Relaxed crystal structures

BiFeO3 (R3c), relaxed in r2SCANh:
{"group": "R3c", "cell": {"a": 5.568, "c": 13.876}, "sites": [["Bi", "6a", 0, 0, 0], ["Fe", "6a", 0, 0, 0.2201], ["O", "18b", 0.1129, 0.3517, 0.2835]]}

LiFeSi4O10 (P2/c), relaxed in r2SCAN+U:
{"group": "P2/c", "cell": {"a": 7.763, "b": 5.2, "c": 11.955, "beta": 112.66}, "sites": [["Li", "2e", 0, 0.2501, 0.25], ["Fe", "2e", 0, 0.7501, 0.25], ["Si", "4g", 0.2932, 0.0263, 0.1473], ["Si", "4g", 0.2932, 0.4737, 0.4994], ["O", "2b", 0.5, 0.5, 0], ["O", "2f", 0.5, 0.9968, 0.25], ["O", "4g", 0.139, 0.4909, 0.8641], ["O", "4g", 0.139, 0.0088, 0.7055], ["O", "4g", 0.2657, 0.1881, 0.5437], ["O", "4g", 0.266, 0.3121, 0.0894]]}

Sr11LaFe6Mo6O36 (P1), relaxed in r2SCAN+U:
{"group": "P1", "cell": {"a": 5.589, "b": 9.674, "c": 14.798, "alpha": 77.81, "beta": 79.17, "gamma": 73.78}, "sites": [["Sr", "1a", 0, 0, 0], ["Sr", "1a", -0.003, 0.2489, 0.7525], ["Sr", "1a", 0.3246, 0.7528, 0.5827], ["Sr", "1a", 0.3258, 1.0004, 0.3317], ["Sr", "1a", 0.3333, 0.4935, 0.8318], ["Sr", "1a", 0.3328, 0.2408, 0.0805], ["Sr", "1a", 0.6505, 0.7626, 0.9169], ["Sr", "1a", 0.6607, 0.4957, 0.1697], ["Sr", "1a", 0.6541, 0.2553, 0.413], ["Sr", "1a", 0.9947, 0.7538, 0.2502], ["Sr", "1a", 0.9985, 0.5021, 0.4972], ["La", "1a", 0.6576, 0.0032, 0.6748], ["Fe", "1a", 0.1585, 0.8819, 0.7927], ["Fe", "1a", 0.1616, 0.3778, 0.2929], ["Fe", "1a", 0.4901, 0.3736, 0.6277], ["Fe", "1a", 0.4952, 0.874, 0.121], ["Fe", "1a", 0.497, 0.1257, 0.8743], ["Fe", "1a", 0.8312, 0.8755, 0.4579], ["Mo", "1a", 0.1574, 0.6255, 0.0429], ["Mo", "1a", 0.1561, 0.1271, 0.5393], ["Mo", "1a", 0.497, 0.6273, 0.3752], ["Mo", "1a", 0.8259, 0.1237, 0.2106], ["Mo", "1a", 0.8273, 0.6282, 0.7067], ["Mo", "1a", 0.8278, 0.3741, 0.9571], ["O", "1a", 0.0068, 0.2254, 0.2589], ["O", "1a", 0.0191, 0.7189, 0.758], ["O", "1a", 0.1504, 0.9862, 0.1702], ["O", "1a", 0.1503, 0.4944, 0.6575], ["O", "1a", 0.1783, 0.2657, 0.4216], ["O", "1a", 0.1771, 0.7577, 0.9262], ["O", "1a", 0.1231, 0.9867, 0.6605], ["O", "1a", 0.1388, 0.4894, 0.1566], ["O", "1a", 0.1835, 0.7649, 0.4234], ["O", "1a", 0.1773, 0.2687, 0.9186], ["O", "1a", 0.2979, 0.5283, 0.3232], ["O", "1a", 0.3056, 0.0235, 0.8206], ["O", "1a", 0.3636, 0.7186, 0.0944], ["O", "1a", 0.3776, 0.2174, 0.5926], ["O", "1a", 0.4543, 0.9944, 0.4988], ["O", "1a", 0.4714, 0.4852, 0.9949], ["O", "1a", 0.5176, 0.7586, 0.2606], ["O", "1a", 0.4727, 0.9875, -0.0018], ["O", "1a", 0.4859, 0.4907, 0.4896], ["O", "1a", 0.5265, 0.261, 0.7508], ["O", "1a", 0.5018, 0.2611, 0.2516], ["O", "1a", 0.511, 0.767, 0.7514], ["O", "1a", 0.6433, 0.0234, 0.1623], ["O", "1a", 0.6444, 0.5328, 0.654], ["O", "1a", 0.6919, 0.7259, 0.4288], ["O", "1a", 0.6975, 0.2246, 0.9265], ["O", "1a", 0.8107, 0.9841, 0.8263], ["O", "1a", 0.8107, 0.4893, 0.3273], ["O", "1a", 0.8355, 0.7778, 0.5916], ["O", "1a", 0.7999, 0.9898, 0.3313], ["O", "1a", 0.8047, 0.4877, 0.8238], ["O", "1a", 0.8524, 0.2576, 0.0896], ["O", "1a", 0.8518, 0.7636, 0.0908], ["O", "1a", 0.8647, 0.2637, 0.5869], ["O", "1a", 0.944, 0.0354, 0.4924], ["O", "1a", 0.9525, 0.5295, -0.0092]]}

Sr2FeWO6 (P21/c), relaxed in r2SCAN+U:
{"group": "P2_1/n", "cell": {"a": 5.694, "b": 5.673, "c": 7.855, "beta": 89.74}, "sites": [["Sr", "4e", 0.9955, 0.5246, 0.2488], ["Fe", "2a", 0, 0, 0], ["W", "2d", 0, 0, 0.5], ["O", "4e", 0.0602, 0.9942, 0.2584], ["O", "4e", 0.7079, 0.7634, 0.0298], ["O", "4e", 0.76, 0.2898, 0.0317]]}
